Relaxed structures from a DFT study of the aqueous cleavage of the Si-O bond of Si(CH3)3-OSiH3 (a cluster model of a low-k organosilicate) by F⁻ with NH4⁺; 3 further explicit waters, its parts already together

They can include metastable forms and fragments. Learned potentials proposed many of the starting structures.

The reactants' complex (3 C, 1 F, 22 H, 1 N, 4 O and 2 Si atoms, singlet), relaxed in B3LYP-D4 in a continuum of water:
33
pbc="F F F"
C -1.667 0.793 0.195
Si -0.089 1.343 1.01
C -0.098 3.165 1.398
C 0.297 0.323 2.518
O 1.151 1.055 -0.112
Si 2.66 1.693 -0.363
F -0.333 -1.985 -2.833
N 1.012 -1.934 -0.581
O -1.212 -2.885 0.944
O -2.442 -2.647 -1.494
O 0.089 0.619 -2.889
H -2.502 0.857 0.912
H -1.591 -0.25 -0.146
H -1.911 1.425 -0.674
H -0.905 3.395 2.113
H 0.854 3.486 1.852
H -0.268 3.764 0.488
H -0.477 0.467 3.29
H 0.334 -0.75 2.271
H 1.269 0.611 2.952
H 2.553 2.981 -1.09
H 3.345 1.917 0.934
H 3.421 0.717 -1.176
H 1.212 -0.943 -0.383
H 0.331 -2.295 0.121
H 1.88 -2.475 -0.545
H 0.554 -2.005 -1.538
H -1.748 -2.818 0.113
H -1.536 -2.17 1.512
H -2.786 -3.478 -1.854
H -1.655 -2.411 -2.068
H 0.357 0.789 -1.97
H -0.096 -0.356 -2.909

The products' complex (3 C, 1 F, 22 H, 1 N, 4 O and 2 Si atoms, singlet), relaxed in B3LYP-D4 in a continuum of water:
33
pbc="F F F"
C -3.735 1.072 0.729
Si -2.079 1.545 0.041
C -2.14 3.037 -1.06
C -0.756 1.652 1.337
O 1.632 -1.342 0.877
Si 2.17 -0.768 2.286
F -1.624 0.281 -0.949
N 1.321 0.057 -1.356
O 2.879 -3.162 -0.549
O -0.868 -2.201 0.496
O 2.628 -1.925 -2.972
H -4.477 0.939 -0.075
H -3.671 0.135 1.306
H -4.1 1.865 1.403
H -2.882 2.91 -1.864
H -1.156 3.231 -1.518
H -2.423 3.926 -0.471
H -0.708 0.725 1.929
H 0.233 1.83 0.885
H -0.97 2.487 2.025
H 2.635 0.65 2.188
H 3.328 -1.554 2.814
H 1.125 -0.793 3.356
H 1.757 0.984 -1.348
H 0.317 0.161 -1.54
H 1.756 -0.536 -2.091
H 1.457 -0.437 -0.407
H 2.404 -2.498 0.043
H 2.383 -3.988 -0.455
H -1.252 -1.494 -0.045
H 0.062 -1.887 0.678
H 2.72 -2.469 -2.147
H 2.035 -2.432 -3.546

An intermediate (3 C, 1 F, 22 H, 1 N, 4 O and 2 Si atoms, singlet), relaxed in B3LYP-D4 in a continuum of water:
33
pbc="F F F"
C 2.077 -1.588 1.607
Si 0.849 -0.595 0.573
C 0.437 -1.19 -1.17
C 0.253 1.089 1.187
O -0.625 -1.426 1.323
Si -0.961 -2.048 2.788
F 2.377 0.318 -0.254
N 1.818 2.078 -2.125
O -2.854 -0.743 -0.026
O -0.87 2.837 -1.751
O -2.463 0.69 -2.306
H 1.96 -1.35 2.679
H 1.88 -2.668 1.496
H 3.125 -1.399 1.336
H 0.173 -0.338 -1.818
H 1.319 -1.674 -1.621
H -0.399 -1.903 -1.193
H 0.16 1.065 2.286
H 0.905 1.931 0.914
H -0.757 1.288 0.792
H -0.358 -3.395 2.988
H -2.436 -2.192 2.928
H -0.484 -1.181 3.903
H 1.942 1.659 -3.052
H 0.816 2.367 -2.006
H 2.421 2.904 -2.055
H 2.076 1.373 -1.374
H -3.383 -0.224 0.598
H -2.025 -0.982 0.474
H -0.959 2.984 -0.797
H -1.449 2.054 -1.938
H -1.985 0.102 -2.91
H -2.582 0.156 -1.477
